Relaxed structures from a DFT study of the (311) twin boundary in β-Ga2O3

They can include metastable forms and reference structures, such as a clean host or a free molecule. Learned potentials proposed many of the starting structures, and made any amorphous part.

One form of the boundary (64 Ga and 96 O atoms), relaxed in r2SCAN:
160
Lattice="6.5563 0 0 0.8183 7.5945 0 0 0 34.0549" pbc="T T T"
O 2.832 1.447 0.266
Ga 6.311 6.577 0.429
O 2.361 4.251 0.509
Ga 3.103 5.902 0.846
O 1.691 7.123 0.872
Ga 5.689 3.39 1.198
O 0.52 2.139 1.285
O 6.458 5.022 1.549
Ga 2.452 2.698 1.699
O 5.122 0.193 1.923
O 4.251 3.117 2.302
Ga 0.322 0.661 2.613
O 3.768 5.935 2.55
Ga 4.485 7.561 3.012
O 2.268 1.192 3.071
Ga 0.623 5.084 3.247
O 1.936 3.79 3.332
Ga 3.861 4.372 3.699
O 1.283 6.722 3.772
O 6.518 1.82 4.131
O 5.694 4.755 4.268
Ga 1.72 2.29 4.803
O 5.126 7.58 4.762
O 3.647 2.889 5.087
Ga 5.03 1.618 5.222
O 3.366 5.533 5.255
Ga 2.056 6.86 5.483
Ga 5.443 5.957 5.658
O 1.875 0.862 6.163
O 1.31 3.633 6.156
O 7.116 6.35 6.484
Ga 3.161 4.124 6.631
O 5.639 1.757 6.905
O 5.049 4.697 7.02
Ga 6.374 3.399 7.205
O 2.857 5.655 7.826
O 3.129 2.878 8.038
Ga 2.245 1.179 8.142
O 3.915 0.263 8.25
Ga 1.128 6.119 8.287
Ga 4.406 6.119 8.741
O 0.637 0.263 8.777
Ga 5.524 1.179 8.886
O 6.407 2.878 8.99
O 6.135 5.655 9.201
Ga 3.096 3.399 9.823
O 1.771 4.697 10.007
O 2.361 1.757 10.122
Ga 6.439 4.124 10.397
O 3.838 6.35 10.543
O 5.153 0.862 10.865
O 4.589 3.633 10.871
Ga 2.165 5.957 11.369
Ga 5.334 6.86 11.545
Ga 1.751 1.618 11.805
O 6.644 5.533 11.772
O 0.369 2.889 11.941
Ga 4.999 2.29 12.225
O 1.848 7.58 12.265
O 2.415 4.755 12.76
O 3.24 1.82 12.896
Ga 0.582 4.372 13.328
O 4.561 6.722 13.255
O 5.214 3.79 13.696
Ga 3.902 5.084 13.781
O 5.547 1.192 13.957
Ga 1.207 7.561 14.015
Ga 3.6 0.661 14.414
O 7.046 5.935 14.477
O 0.973 3.117 14.725
O 1.844 0.193 15.105
Ga 5.73 2.698 15.328
O 3.179 5.022 15.478
O 3.798 2.139 15.742
Ga 2.41 3.39 15.829
Ga 6.381 5.902 16.181
O 4.969 7.123 16.155
O 5.639 4.251 16.519
Ga 3.033 6.577 16.599
O 6.111 1.447 16.762
O 1.264 6.147 17.293
Ga 4.341 1.017 17.456
O 1.735 3.343 17.536
O 2.405 0.472 17.9
Ga 0.993 1.693 17.874
Ga 4.964 4.205 18.226
O 3.576 5.456 18.313
O 4.195 2.572 18.577
Ga 1.645 4.896 18.727
O 5.53 7.402 18.95
O 6.402 4.478 19.33
O 0.328 1.66 19.578
Ga 3.775 6.934 19.641
Ga 6.168 0.034 20.039
O 1.828 6.402 20.098
Ga 3.473 2.511 20.274
O 2.16 3.804 20.359
Ga 6.792 3.222 20.727
O 2.813 0.872 20.799
O 4.135 5.775 21.159
O 4.959 2.84 21.295
O 5.527 0.014 21.79
Ga 2.376 5.305 21.83
O 7.005 4.706 22.114
Ga 5.623 5.976 22.25
O 0.73 2.062 22.283
Ga 2.041 0.735 22.51
Ga 5.21 1.637 22.686
O 2.786 3.962 23.183
O 2.221 6.733 23.19
O 3.537 1.244 23.511
Ga 0.936 3.471 23.658
O 5.014 5.838 23.933
O 5.604 2.898 24.048
Ga 4.279 4.195 24.232
O 1.239 1.94 24.853
O 0.967 4.717 25.065
Ga 1.851 6.415 25.169
Ga 2.968 1.476 25.314
O 6.737 7.331 25.278
Ga 6.247 1.476 25.768
O 3.459 7.331 25.805
Ga 5.129 6.415 25.913
O 4.245 4.717 26.017
O 4.518 1.94 26.229
Ga 1.001 4.195 26.85
O 2.326 2.898 27.035
O 1.735 5.838 27.15
Ga 4.214 3.471 27.424
O 0.258 1.244 27.571
O 6.064 3.962 27.899
O 5.5 6.733 27.892
Ga 1.932 1.637 28.397
Ga 5.319 0.735 28.572
O 4.008 2.062 28.799
Ga 2.345 5.976 28.833
O 3.727 4.706 28.968
O 2.249 0.014 29.293
Ga 5.654 5.305 29.252
O 1.681 2.84 29.787
O 0.857 5.775 29.924
O 6.092 0.872 30.283
Ga 3.514 3.222 30.356
O 5.438 3.804 30.723
Ga 6.751 2.511 30.808
Ga 2.89 0.034 31.043
O 5.106 6.402 30.984
Ga 7.053 6.934 31.442
O 3.606 1.66 31.505
O 3.123 4.478 31.753
O 2.252 7.402 32.132
Ga 4.923 4.896 32.356
O 0.917 2.572 32.505
O 6.855 5.456 32.77
Ga 1.686 4.205 32.857
O 5.684 0.472 33.183
Ga 4.272 1.693 33.209
O 5.014 3.343 33.546
Ga 1.063 1.017 33.626
O 4.542 6.147 33.789

One form of the boundary (56 Ga and 84 O atoms), relaxed in r2SCAN:
140
Lattice="6.5563 0 0 0.8183 7.5945 0 0.9823 -2.4452 31.0002" pbc="T T T"
O 6.107 1.458 0.228
Ga 3.031 6.574 0.455
O 5.635 4.275 0.554
Ga 6.397 5.92 0.901
O 4.974 7.123 0.859
Ga 2.407 3.362 1.152
O 3.808 2.129 1.268
O 3.143 4.993 1.567
Ga 5.734 2.68 1.689
O 1.857 0.206 1.94
O 0.974 3.121 2.263
Ga 3.629 0.637 2.59
O 7.097 5.954 2.597
O 5.582 1.151 3.026
Ga 0.462 -0.027 3.097
Ga 3.843 4.989 3.271
O 5.203 3.744 3.356
Ga 7.141 4.35 3.668
O 4.538 6.644 3.663
O 3.298 1.845 4.115
O 2.399 4.726 4.388
Ga 5.113 2.144 4.797
O 1.137 0.024 4.871
O 6.983 2.796 4.95
O 6.632 5.378 5.236
Ga 1.899 1.702 5.27
Ga 5.328 6.706 5.333
Ga 2.09 5.968 5.766
O 5.038 0.687 5.961
O 3.92 6.054 6.378
O 5.055 3.295 6.523
Ga 6.836 3.864 6.603
O 2.016 2.564 6.916
O 1.221 5.326 7.372
Ga 3.694 2.885 7.666
Ga 4.089 6.076 8.204
O 1.858 -0.333 8.445
O 3.429 4.406 8.714
Ga 7.503 6.486 8.843
O 3.841 1.56 8.98
O 5.637 6.181 9.186
O 6.057 3.407 9.541
Ga 2.157 0.984 9.745
O 6.688 0.498 10.047
Ga 5.376 1.832 10.049
Ga 2.723 4.226 10.384
O 1.324 5.453 10.437
O 1.954 2.589 10.743
Ga 5.901 4.837 10.709
O 2.473 -0.221 11.157
O 4.15 4.469 11.497
Ga 0.663 -0.639 11.769
O 4.639 1.68 11.761
O 6.118 6.371 12.109
Ga 3.947 0.043 12.219
Ga 1.302 2.552 12.481
O 6.462 3.772 12.508
O 7.112 0.92 12.887
Ga 4.528 3.217 12.932
O 1.87 5.717 13.196
O 2.746 2.768 13.588
Ga 6.643 5.267 13.815
O 3.247 -0.012 13.92
O 4.706 4.715 14.263
Ga 3.309 5.953 14.31
Ga 6.459 0.876 14.607
O 5.055 2.105 14.626
O 5.714 -0.764 14.974
Ga 3.111 1.544 15.058
O 7.02 4.042 15.281
O 1.337 1.107 15.719
Ga 5.246 3.606 15.942
O 2.643 5.914 16.026
O 3.301 3.044 16.374
Ga 1.898 4.273 16.394
Ga 5.048 -0.804 16.69
O 3.651 0.435 16.737
O 5.11 5.162 17.08
Ga 1.714 -0.118 17.185
O 5.611 2.381 17.413
O 6.487 -0.567 17.804
Ga 3.829 1.933 18.068
O 1.245 4.229 18.113
O 1.895 1.377 18.492
Ga 7.055 2.597 18.519
Ga 4.41 5.106 18.781
O 2.239 -1.221 18.891
O 3.718 3.469 19.239
Ga 7.693 5.788 19.231
O 4.207 0.681 19.503
O 5.884 5.37 19.843
Ga 2.456 0.312 20.291
O 6.403 2.56 20.257
O 7.033 -0.303 20.563
Ga 5.634 0.923 20.616
Ga 2.98 3.318 20.951
O 1.669 4.651 20.954
Ga 6.2 4.166 21.255
O 2.3 1.743 21.459
O 2.72 -1.032 21.814
O 4.516 3.589 22.02
Ga 0.854 -1.336 22.157
O 4.928 0.743 22.286
O 6.499 5.482 22.555
Ga 4.268 -0.927 22.796
Ga 4.663 2.264 23.334
O 7.136 -0.177 23.628
O 6.341 2.585 24.084
Ga 1.521 1.285 24.398
O 3.302 1.854 24.477
O 4.436 -0.904 24.622
O 3.319 4.462 25.039
Ga 6.266 -0.818 25.234
Ga 3.028 -1.557 25.667
Ga 6.458 3.448 25.73
O 1.725 -0.229 25.764
O 1.374 2.354 26.05
O 7.22 5.125 26.129
Ga 3.244 3.005 26.204
O 5.958 0.424 26.613
O 5.059 3.304 26.885
O 3.819 -1.494 27.337
Ga 1.216 0.8 27.332
O 3.154 1.405 27.644
Ga 4.514 0.16 27.729
Ga 7.895 5.177 27.903
O 2.774 3.998 27.975
O 1.26 -0.805 28.403
Ga 4.728 4.512 28.41
O 7.383 2.028 28.737
O 6.5 4.943 29.06
Ga 2.623 2.469 29.312
O 5.214 0.156 29.433
O 4.549 3.02 29.732
Ga 5.95 1.788 29.848
O 3.383 -1.974 30.141
Ga 1.96 -0.771 30.099
O 2.722 0.874 30.446
Ga 5.326 -1.424 30.545
O 2.25 3.691 30.773

One form of the boundary (56 Ga and 84 O atoms), relaxed in r2SCAN:
140
Lattice="6.5563 0 0 0.8183 7.5945 0 0 0 31.5208" pbc="T T T"
O 2.843 1.463 0.215
Ga 6.303 6.579 0.436
O 2.363 4.264 0.547
Ga 3.118 5.899 0.939
O 1.702 7.122 0.86
Ga 5.667 3.366 1.17
O 0.53 2.146 1.281
O 6.442 4.995 1.53
Ga 2.49 2.683 1.674
O 5.125 0.197 1.92
O 4.25 3.13 2.302
Ga 0.331 0.656 2.577
O 3.813 5.907 2.637
O 2.291 1.174 3.012
Ga 4.526 7.553 3.05
Ga 0.571 5.03 3.225
O 1.939 3.789 3.405
O 1.317 6.657 3.62
Ga 3.885 4.298 3.832
O 6.564 1.799 4.132
O 5.723 4.679 4.337
Ga 1.828 2.288 4.705
O 5.193 7.59 4.79
O 3.679 2.761 5.047
Ga 5.109 1.655 5.236
Ga 2.12 6.691 5.277
O 3.482 5.503 5.386
Ga 5.344 5.933 5.674
O 1.796 0.722 5.941
O 7.208 6.218 6.27
O 1.1 3.156 6.408
O 5.525 1.441 7.108
Ga 0.911 1.565 7.315
Ga 0.715 4.7 7.297
O 5.388 4.916 7.314
Ga 4.19 1.565 8.445
O 2.11 4.916 8.446
Ga 3.993 4.7 8.464
O 2.247 1.441 8.652
O 4.378 3.156 9.352
O 3.93 6.218 9.49
O 5.074 0.722 9.819
Ga 2.066 5.933 10.087
O 6.76 5.503 10.374
Ga 1.831 1.655 10.524
Ga 5.398 6.691 10.484
O 0.401 2.761 10.714
O 1.914 7.59 10.97
Ga 5.106 2.288 11.055
O 2.445 4.679 11.423
O 3.286 1.799 11.628
Ga 0.607 4.298 11.929
O 4.595 6.657 12.14
O 5.218 3.789 12.356
Ga 3.849 5.03 12.536
O 5.569 1.174 12.749
Ga 1.247 7.553 12.711
O 7.091 5.907 13.124
Ga 3.609 0.656 13.183
O 0.971 3.13 13.459
O 1.847 0.197 13.841
Ga 5.768 2.683 14.087
O 3.164 4.995 14.23
O 3.808 2.146 14.479
Ga 2.389 3.366 14.591
Ga 6.396 5.899 14.821
O 4.981 7.122 14.9
O 5.642 4.264 15.214
Ga 3.025 6.579 15.324
O 6.121 1.463 15.545
O 1.253 6.131 15.976
Ga 4.349 1.015 16.196
O 1.733 3.33 16.307
O 2.394 0.473 16.621
Ga 0.978 1.696 16.7
Ga 4.986 4.228 16.93
O 3.567 5.449 17.042
O 4.211 2.599 17.29
Ga 1.607 4.911 17.434
O 5.527 7.398 17.68
O 6.403 4.465 18.062
Ga 3.765 6.938 18.337
O 0.284 1.688 18.397
Ga 6.127 0.041 18.81
O 1.806 6.421 18.772
Ga 3.525 2.564 18.985
O 2.157 3.806 19.165
O 2.779 0.937 19.38
Ga 6.768 3.297 19.592
O 4.088 5.796 19.893
O 4.929 2.915 20.098
Ga 2.268 5.306 20.465
O 5.46 0.004 20.55
O 6.974 4.833 20.807
Ga 1.976 0.903 21.037
Ga 5.544 5.939 20.996
O 0.614 2.092 21.146
Ga 5.309 1.662 21.434
O 2.301 6.872 21.702
O 3.445 1.376 22.031
O 2.996 4.438 22.168
O 5.128 6.153 22.869
O 5.265 2.679 23.075
Ga 3.382 2.894 23.057
Ga 3.185 6.029 23.076
O 1.987 2.679 24.207
Ga 6.66 2.894 24.224
Ga 6.463 6.029 24.205
O 1.85 6.153 24.413
O 6.274 4.438 25.113
O 0.167 1.376 25.251
O 5.579 6.872 25.58
Ga 2.031 1.662 25.847
O 3.893 2.092 26.135
Ga 5.255 0.903 26.244
Ga 2.266 5.939 26.285
O 3.696 4.833 26.474
O 2.182 0.004 26.731
Ga 5.546 5.306 26.816
O 1.651 2.915 27.184
O 0.81 5.796 27.388
Ga 3.49 3.297 27.689
O 6.057 0.937 27.901
O 5.435 3.806 28.116
Ga 6.804 2.564 28.296
Ga 2.849 0.041 28.471
O 5.084 6.421 28.509
O 3.562 1.688 28.884
Ga 7.044 6.938 28.944
O 3.125 4.465 29.219
O 2.249 7.398 29.601
Ga 4.885 4.911 29.847
O 0.933 2.599 29.991
O 6.845 5.449 30.24
Ga 1.707 4.228 30.351
Ga 4.257 1.696 30.581
O 5.672 0.473 30.661
O 5.011 3.33 30.974
Ga 1.071 1.015 31.085
O 4.531 6.131 31.305

One form of the boundary (56 Ga and 84 O atoms), relaxed in r2SCAN:
140
Lattice="6.5563 0 0 0.8183 7.5945 0 1.3303 -3.9995 30.3251" pbc="T T T"
O 3.249 5.243 0.254
Ga 5.896 2.78 0.426
O 1.95 0.434 0.494
Ga 2.686 2.08 0.839
O 1.285 3.318 0.874
Ga 6.103 7.19 1.217
O 0.927 5.927 1.278
O 6.059 1.232 1.54
Ga 2.867 6.484 1.702
O 5.548 3.963 1.95
O 4.661 6.919 2.324
O 3.304 2.118 2.559
Ga 0.786 4.425 2.602
Ga 4.067 3.714 3.018
O 2.693 4.972 3.027
Ga 6.768 1.342 3.237
O 1.489 0.012 3.33
Ga 3.411 0.595 3.736
O 0.864 2.954 3.866
O 6.977 5.637 4.091
O 5.266 0.995 4.22
O 4.739 3.732 4.756
Ga 2.105 6.182 4.819
Ga 5.41 5.464 4.974
O 3.983 6.678 5.027
O 2.861 1.711 5.309
Ga 1.63 3.064 5.62
Ga 5.135 2.088 5.71
O 2.454 4.663 6.136
O 0.795 -0.273 6.319
O 6.695 2.6 6.66
Ga 2.698 0.469 6.775
O 4.62 0.707 6.833
O 5.642 5.463 6.768
Ga 5.792 -0.633 7.359
Ga 3.814 5.147 7.379
O 2.373 1.997 7.93
O 2.73 -0.812 8.148
Ga 7.078 2.123 8.531
O 4.499 4.057 8.657
O 5.757 -1.178 9.136
O 5.347 1.509 9.128
Ga 3.744 2.427 9.103
Ga 5.968 4.776 9.717
O 7.234 3.464 9.763
Ga 2.393 -0.516 9.984
O 1.073 0.834 10.021
O 2.48 5.534 10.444
Ga 5.725 0.249 10.522
O 3.155 2.565 10.829
O 3.909 -0.221 11.011
Ga 1.287 2.391 11.378
O 5.234 4.691 11.412
O 5.903 1.795 11.853
Ga 4.551 3.073 11.938
Ga 1.904 5.544 12.122
O 6.2 -0.817 12.154
Ga 4.245 -1.354 12.574
O 1.175 3.904 12.558
O 1.644 1.127 12.825
O 3.323 5.788 13.281
Ga 6.425 0.705 13.485
O 3.816 3.017 13.606
O 4.461 0.14 13.89
Ga 3.061 1.372 13.957
Ga 7.055 3.892 14.265
O 5.641 5.116 14.272
O 6.307 2.258 14.656
Ga 3.693 4.576 14.746
O 6.785 -0.536 14.925
O 1.92 4.131 15.4
Ga 5.012 -0.981 15.579
O 2.398 1.337 15.669
O 3.064 -1.521 16.053
Ga 1.65 -0.297 16.06
Ga 5.644 2.223 16.368
O 4.244 3.455 16.435
O 4.888 0.578 16.72
Ga 2.28 2.89 16.84
O 5.382 -2.192 17.044
O 7.061 2.468 17.5
O 7.53 -0.309 17.767
Ga 4.46 4.949 17.751
Ga 6.801 -1.949 18.203
O 2.505 4.412 18.171
Ga 4.154 0.522 18.387
O 2.801 1.8 18.472
O 3.471 -1.096 18.913
Ga 7.418 1.204 18.947
O 4.796 3.816 19.314
O 5.55 1.03 19.496
Ga 2.98 3.346 19.803
O 6.225 -1.939 19.881
O 7.632 2.761 20.304
Ga 6.312 4.111 20.341
Ga 2.737 -1.181 20.608
O 1.471 0.131 20.562
Ga 4.961 1.168 21.222
O 3.358 2.086 21.197
O 2.948 4.773 21.189
O 4.206 -0.462 21.668
Ga 1.626 1.472 21.794
O 5.975 4.407 22.178
O 6.332 1.598 22.395
Ga 4.891 -1.552 22.946
Ga 2.913 4.228 22.966
O 4.085 2.888 23.492
Ga 6.007 3.126 23.55
O 3.063 -1.868 23.558
O 2.01 0.996 23.665
O 7.91 3.868 24.006
O 6.25 -1.067 24.189
Ga 3.57 1.507 24.615
Ga 7.074 0.531 24.705
O 5.844 1.884 25.017
O 4.722 -3.083 25.298
Ga 3.295 -1.869 25.351
Ga 6.6 -2.586 25.506
O 3.966 -0.136 25.57
O 3.439 2.6 26.105
O 1.728 -2.042 26.234
O 7.841 0.641 26.459
Ga 5.294 3 26.589
O 7.216 3.583 26.995
Ga 1.936 2.253 27.088
O 6.012 -1.377 27.298
Ga 4.638 -0.119 27.307
Ga 7.919 -0.83 27.723
O 5.401 1.477 27.766
O 4.044 -3.324 28.001
O 3.157 -0.368 28.375
Ga 5.838 -2.889 28.623
O 2.646 2.363 28.785
O 7.778 -2.332 29.047
Ga 2.602 -3.594 29.108
O 7.419 0.277 29.451
Ga 6.019 1.515 29.486
O 6.755 3.161 29.831
Ga 2.809 0.815 29.899
O 5.456 -1.648 30.071

The cleaved cell (64 Ga and 96 O atoms), relaxed in r2SCAN:
160
Lattice="6.5563 0 0 0.8183 7.5945 0 0 0 47.0549" pbc="T T F"
O 3.12 5.548 6.748
O 2.659 2.837 6.851
O 4.126 0.406 7.267
Ga 1.447 5.797 7.383
Ga 1.621 1.565 7.584
Ga 4.512 6.296 7.605
O 0.557 0.03 7.741
O 6.18 5.357 7.712
O 6.53 2.51 8.004
Ga 5.495 1.014 8.233
Ga 3.207 3.439 8.48
O 1.805 4.686 8.945
O 2.471 1.833 9.241
Ga 6.433 4.028 9.156
O 3.897 6.34 9.486
O 4.632 3.563 9.661
O 5.176 0.794 10.082
Ga 2.206 5.971 10.314
O 6.644 5.506 10.599
Ga 5.295 6.781 10.612
Ga 1.781 1.702 10.883
O 0.347 2.902 10.911
O 1.095 0.002 11.242
Ga 4.979 2.346 11.221
O 2.41 4.761 11.701
O 3.254 1.878 11.971
Ga 0.562 4.384 12.23
O 4.543 6.705 12.297
O 5.194 3.812 12.634
Ga 3.855 5.073 12.784
O 5.559 1.2 12.982
Ga 1.222 7.573 12.976
Ga 3.618 0.667 13.436
O 7.037 5.941 13.397
O 0.962 3.145 13.676
O 1.84 0.203 14.096
Ga 5.741 2.698 14.307
O 3.15 5.021 14.471
O 3.797 2.152 14.75
Ga 2.388 3.381 14.805
Ga 6.385 5.905 15.116
O 4.971 7.129 15.139
O 5.629 4.265 15.473
Ga 3.024 6.587 15.585
O 6.109 1.464 15.758
O 1.249 6.153 16.253
Ga 4.342 1.03 16.446
O 1.72 3.351 16.514
O 2.401 0.479 16.886
Ga 0.99 1.7 16.868
Ga 4.956 4.218 17.186
O 3.566 5.468 17.286
O 4.187 2.59 17.559
Ga 1.63 4.909 17.698
O 5.522 7.416 17.937
O 6.389 4.489 18.298
O 0.32 1.672 18.568
Ga 3.765 6.947 18.621
Ga 6.158 0.047 19.026
O 1.817 6.415 19.07
Ga 3.462 2.529 19.254
O 2.147 3.82 19.336
Ga 6.778 3.24 19.705
O 2.804 0.888 19.78
O 4.122 5.789 20.138
O 4.947 2.856 20.277
O 5.516 0.028 20.775
Ga 2.364 5.318 20.808
O 6.992 4.722 21.091
Ga 5.609 5.991 21.231
O 0.718 2.078 21.264
Ga 2.029 0.751 21.489
Ga 5.198 1.653 21.667
O 2.773 3.976 22.162
O 2.21 6.747 22.168
O 3.524 1.259 22.492
Ga 0.923 3.484 22.637
O 5.001 5.852 22.914
O 5.592 2.914 23.027
Ga 4.266 4.209 23.213
O 1.226 1.952 23.834
O 0.957 4.729 24.044
Ga 1.84 6.428 24.148
Ga 2.956 1.49 24.295
O 6.726 7.342 24.26
Ga 6.236 1.487 24.75
O 3.447 7.345 24.786
Ga 5.117 6.428 24.896
O 4.233 4.73 24.999
O 4.507 1.952 25.207
Ga 0.99 4.206 25.828
O 2.316 2.908 26.013
O 1.724 5.848 26.13
Ga 4.204 3.482 26.404
O 0.248 1.255 26.553
O 6.054 3.972 26.878
O 5.49 6.744 26.877
Ga 1.923 1.648 27.376
Ga 5.311 0.746 27.557
O 3.999 2.073 27.777
Ga 2.332 5.985 27.813
O 3.716 4.717 27.95
Ga 5.645 5.313 28.234
O 2.239 0.023 28.268
O 1.672 2.852 28.765
O 0.846 5.785 28.908
O 6.085 0.884 29.267
Ga 3.504 3.234 29.336
O 5.429 3.816 29.702
Ga 6.745 2.525 29.789
Ga 2.879 0.04 30.016
O 5.097 6.41 29.974
Ga 7.042 6.942 30.427
O 3.6 1.664 30.472
O 3.115 4.485 30.741
O 2.245 7.406 31.108
Ga 4.913 4.905 31.343
O 0.915 2.585 31.484
O 6.846 5.461 31.764
Ga 1.685 4.216 31.853
O 5.68 0.469 32.164
Ga 4.268 1.689 32.173
O 5.007 3.339 32.51
Ga 1.063 1.022 32.596
O 4.537 6.144 32.793
O 2.828 1.459 33.278
Ga 6.309 6.57 33.475
O 2.348 4.273 33.568
Ga 3.114 5.912 33.929
O 1.693 7.12 33.908
Ga 5.682 3.366 34.213
O 0.526 2.134 34.297
O 6.413 5.004 34.607
Ga 2.44 2.697 34.724
O 5.132 0.209 34.956
O 4.234 3.134 35.31
Ga 0.353 0.626 35.623
O 3.797 5.968 35.64
O 2.301 1.175 36.047
Ga 4.545 7.593 36.102
Ga 7.094 5.021 36.315
O 1.924 3.794 36.41
Ga 3.825 4.37 36.708
O 1.23 6.661 36.744
O 6.585 1.891 37.075
O 5.63 4.728 37.417
Ga 1.825 2.094 37.839
O 4.419 0.08 37.867
O 3.677 2.802 38.015
Ga 5.223 1.731 38.271
O 3.343 5.472 38.361
Ga 1.899 6.687 38.497
Ga 5.247 6.06 38.774
O 1.745 0.66 38.962
O 7.059 5.866 39.42
Ga 3.516 3.917 39.575
O 1.76 3.371 39.654
O 5.567 2.505 39.858
Ga 6.609 4.025 39.893
O 4.895 4.932 40.307

The cleaved cell (64 Ga and 96 O atoms), relaxed in r2SCAN:
160
Lattice="6.5563 0 0 0.8183 7.5945 0 0 0 47.0549" pbc="T T F"
O 1.616 4.983 6.704
O 2.293 2.553 7.149
Ga 3.329 4.076 7.117
O 5.037 3.424 7.359
Ga 6.791 3.973 7.436
O 3.78 5.918 7.589
O 5.023 0.713 8.046
Ga 1.968 6.114 8.235
Ga 5.176 6.741 8.512
O 6.62 5.527 8.649
Ga 1.946 1.785 8.737
O 0.4 2.856 8.994
O 1.142 0.135 9.142
Ga 5.103 2.148 9.168
O 2.351 4.782 9.593
O 3.308 1.946 9.934
Ga 0.547 4.424 10.302
O 4.508 6.716 10.265
O 5.203 3.849 10.601
Ga 3.816 5.075 10.695
Ga 0.449 0.054 10.908
O 5.58 1.229 10.962
Ga 3.632 0.681 11.386
O 7.076 6.023 11.37
O 0.957 3.189 11.7
O 1.854 0.264 12.054
Ga 5.719 2.752 12.285
O 3.135 5.059 12.403
O 3.805 2.189 12.713
Ga 2.405 3.421 12.797
Ga 6.394 5.967 13.081
O 4.972 7.175 13.102
O 5.627 4.328 13.442
Ga 3.032 6.625 13.535
O 6.107 1.514 13.732
O 1.26 6.199 14.217
Ga 4.342 1.076 14.413
O 1.73 3.394 14.5
O 2.403 0.524 14.846
Ga 0.991 1.744 14.837
Ga 4.964 4.271 15.157
O 3.569 5.516 15.247
O 4.195 2.64 15.527
Ga 1.636 4.96 15.668
O 5.525 7.462 15.902
O 6.395 4.54 16.27
O 0.324 1.719 16.539
Ga 3.765 6.997 16.583
Ga 6.159 0.096 16.994
O 1.821 6.465 17.036
Ga 3.468 2.58 17.221
O 2.153 3.871 17.309
O 2.809 0.939 17.744
Ga 6.784 3.289 17.674
O 4.126 5.84 18.103
O 4.952 2.907 18.246
O 5.519 0.078 18.743
Ga 2.369 5.367 18.777
O 6.996 4.772 19.06
O 0.723 2.128 19.233
Ga 5.612 6.04 19.198
Ga 2.034 0.8 19.454
Ga 5.203 1.703 19.634
O 2.778 4.027 20.133
O 2.214 6.798 20.135
O 3.528 1.309 20.458
Ga 0.928 3.536 20.607
O 5.005 5.902 20.881
O 5.596 2.962 20.997
Ga 4.271 4.26 21.183
O 1.231 2.006 21.804
O 0.958 4.783 22.013
Ga 1.842 6.481 22.116
O 6.728 7.397 22.226
Ga 2.96 1.54 22.261
Ga 6.237 1.543 22.716
O 3.45 7.396 22.751
Ga 5.121 6.481 22.864
O 4.238 4.782 22.968
O 4.507 2.006 23.177
Ga 0.99 4.261 23.799
O 2.316 2.966 23.985
O 1.726 5.903 24.098
Ga 4.204 3.537 24.375
O 0.249 1.312 24.518
O 5.492 6.799 24.843
O 6.055 4.028 24.85
Ga 1.922 1.705 25.345
Ga 5.311 0.802 25.522
O 4 2.129 25.748
Ga 2.333 6.042 25.781
O 3.717 4.773 25.922
O 2.242 0.079 26.235
Ga 5.645 5.37 26.206
O 1.673 2.907 26.736
O 0.847 5.84 26.876
O 6.087 0.939 27.23
Ga 3.504 3.289 27.307
O 5.428 3.869 27.679
Ga 6.744 2.579 27.759
O 5.098 6.463 27.941
Ga 2.883 0.096 27.984
O 3.602 1.72 28.443
Ga 7.044 7 28.393
O 3.114 4.537 28.714
O 2.248 7.464 29.073
Ga 4.909 4.957 29.317
O 0.911 2.641 29.455
O 6.846 5.515 29.731
Ga 1.682 4.269 29.827
O 5.684 0.524 30.115
Ga 4.274 1.742 30.143
O 4.995 3.396 30.502
Ga 1.067 1.078 30.564
O 4.532 6.2 30.761
O 2.832 1.521 31.25
Ga 6.311 6.626 31.426
O 2.352 4.325 31.541
Ga 3.116 5.961 31.911
O 1.697 7.18 31.87
Ga 5.659 3.423 32.211
O 0.521 2.204 32.267
O 6.422 5.059 32.557
Ga 2.463 2.764 32.69
O 5.119 0.278 32.877
O 4.234 3.205 33.349
Ga 0.327 0.708 33.571
O 3.783 6.007 33.619
Ga 3.706 0.05 34.024
O 2.282 1.256 34.011
Ga 7.085 5.091 34.262
O 1.926 3.859 34.394
O 1.239 6.729 34.679
Ga 3.852 4.437 34.807
O 6.538 1.973 35.038
O 5.666 4.85 35.387
O 4.454 0.101 35.715
Ga 1.776 2.332 35.696
Ga 5.162 1.74 36.203
O 3.692 2.87 36.152
O 3.328 5.51 36.375
Ga 1.908 6.68 36.39
O 1.727 0.763 36.78
Ga 5.252 6.104 36.777
O 1.494 3.428 37.349
O 7.121 6.253 37.592
O 5.873 1.842 37.985
Ga 3.234 3.809 37.98
O 5.011 4.527 38.019
O 4.533 7.179 38.266
Ga 6.567 3.578 38.383
Ga 2.201 0.805 38.547
O 3.411 2.121 39.049
Ga 4.872 0.84 39.179
O 2.97 5.108 39.445
Ga 1.211 6.084 39.523
Ga 4.784 5.717 39.592
O 1.062 0.166 39.75
O 6.667 4.6 39.911
O 5.916 7.037 40.351
